Relaxed surfaces of CaNiGa2 (Cmcm)

Miller indices refer to the conventional cell with roughly a = 4.1 Å, b = 10.5 Å, c = 6.8 Å. A slab's termination, or an adsorbate's site, needn't be the most stable one. Unless it was free, the lattice is the bulk crystal's, which may come from another functional.

A (010) slab (6 Ca, 12 Ga and 6 Ni atoms), relaxed in r2SCAN:
24
Lattice="4.0119 0 0 0 6.889 0 0 0 29.4782" pbc="T T F"
Ca 0 1.722 7.739
Ga 2.006 3.88 8.757
Ga 2.006 6.454 8.757
Ni 0 5.167 9.234
Ni 2.006 1.722 9.853
Ga 0 0.384 10.519
Ga 0 3.06 10.519
Ca 2.006 5.167 11.62
Ca 2.006 1.722 12.731
Ga 0 3.837 13.845
Ga 0 6.497 13.845
Ni 2.006 5.167 14.413
Ni 0 1.722 15.065
Ga 2.006 0.392 15.633
Ga 2.006 3.052 15.633
Ca 0 5.167 16.747
Ca 0 1.722 17.858
Ga 2.006 3.829 18.959
Ga 2.006 6.505 18.959
Ni 0 5.167 19.625
Ni 2.006 1.722 20.244
Ga 0 0.435 20.721
Ga 0 3.009 20.721
Ca 2.006 5.167 21.739

A (041) slab (10 Ca, 20 Ga and 10 Ni atoms), relaxed in r2SCAN:
40
Lattice="4.0119 0 0 2.006 14.7269 0 0 0 26.1164" pbc="T T F"
Ga 4.011 0.343 7.774
Ni 4.012 2.798 8.001
Ga 2.005 4.09 8.019
Ca 4.012 6.407 8.24
Ca 4.012 10.292 8.154
Ga 2.005 12.578 8.567
Ni 4.011 13.944 8.571
Ga 2.006 1.627 8.745
Ga 2.006 8.506 9.749
Ni 2.006 10.929 10.337
Ga 4.011 12.409 10.499
Ca 4.012 3.662 10.568
Ca 4.012 0.034 10.803
Ga 2.007 6.047 10.837
Ni 4.012 7.467 10.861
Ga 4.013 9.857 11.228
Ga 2.006 2.068 12.427
Ni 2.006 4.492 12.734
Ga 4.012 5.967 12.793
Ca 2.007 8.331 13.058
Ca 2.005 11.906 13.058
Ga 4.012 14.269 13.323
Ni 4.012 1.018 13.382
Ga 4.012 3.442 13.689
Ga 4.011 10.38 14.888
Ca 2.006 5.476 15.313
Ni 4.012 12.77 15.255
Ga 2.005 14.19 15.279
Ca 2.006 1.848 15.548
Ga 4.013 7.828 15.617
Ni 2.006 9.307 15.779
Ga 2.006 11.73 16.367
Ga 4.012 3.883 17.371
Ni 4.012 6.293 17.545
Ga 2.007 7.659 17.549
Ca 4.012 13.83 17.876
Ca 4.012 9.945 17.963
Ga 4.013 1.42 18.097
Ni 2.006 2.712 18.115
Ga 2.006 5.167 18.343
